Relaxed surfaces of Ti4Sc3N7 (R3)

Miller indices refer to the conventional cell with roughly a = 8.1 Å, c = 7.5 Å. A slab's termination, or an adsorbate's site, needn't be the most stable one. Unless it was free, the lattice is the bulk crystal's, which may come from another functional.

A (12-32) slab (35 N, 15 Sc and 20 Ti atoms), relaxed in r2SCAN with the first 14 atoms held:
70
Lattice="6.8545 0 0 1.3755 9.5998 0 0 0 23.6654" pbc="T T F"
Sc 2.041 0.686 11.848
N 4.114 1.364 11.786
Sc 6.178 2.075 11.83
N 1.403 2.793 11.822
Ti 3.395 3.446 11.808
N 5.477 4.163 11.833
Ti 0.699 4.802 11.846
N 2.747 5.439 11.796
Ti 4.807 6.162 11.846
Sc 2.06 7.528 11.82
Ti 6.187 8.907 11.837
N 8.183 9.586 11.842
N 6.817 6.857 11.879
N 4.167 8.203 11.874
Sc 2.059 0.654 7.482
N 4.194 1.324 7.504
N 1.308 2.712 7.499
Sc 3.45 3.434 7.493
N 5.481 4.119 7.459
Sc 7.518 4.818 7.481
N 2.783 5.569 7.499
N 6.861 6.937 7.489
N 4.123 8.156 7.492
N 8.183 9.591 7.516
Ti 6.185 1.999 7.657
Ti 4.747 6.225 7.659
Ti 2.053 7.545 7.665
Ti 6.232 8.922 7.688
N 2.051 0.729 9.628
N 6.177 2.018 9.626
N 4.759 6.162 9.64
N 2.061 7.533 9.62
Ti 0.007 0.03 9.675
Ti 4.066 1.404 9.688
Ti 1.404 2.752 9.69
N 3.395 3.425 9.654
Sc 5.491 4.091 9.667
N 0.733 4.775 9.658
Ti 2.74 5.424 9.689
Sc 6.853 6.834 9.715
Sc 4.126 8.263 9.71
N 6.206 8.964 9.663
N 2.008 0.686 14.04
Sc 4.114 1.34 13.955
N 6.212 2.036 14.049
Ti 1.373 2.769 13.977
N 3.394 3.418 14.019
Sc 5.485 4.139 13.975
N 0.688 4.796 14.006
Sc 2.729 5.514 13.971
N 4.825 6.216 14.004
Ti 6.846 6.874 13.977
N 2.044 7.586 14.049
Ti 4.133 8.221 14.013
N 6.172 8.869 14.008
Ti 8.205 9.553 13.966
Ti 2.009 0.729 15.995
Ti 6.179 2.064 16.009
Ti 3.45 3.407 16.003
Ti 4.798 6.173 16.002
N 0.039 0.087 16.145
N 1.374 2.682 16.144
N 4.097 1.441 16.179
N 5.429 4.081 16.184
Sc 7.534 4.769 16.17
N 2.82 5.446 16.213
N 6.779 6.84 16.187
Sc 2.071 7.551 16.189
N 4.109 8.232 16.15
Sc 6.146 8.936 16.173
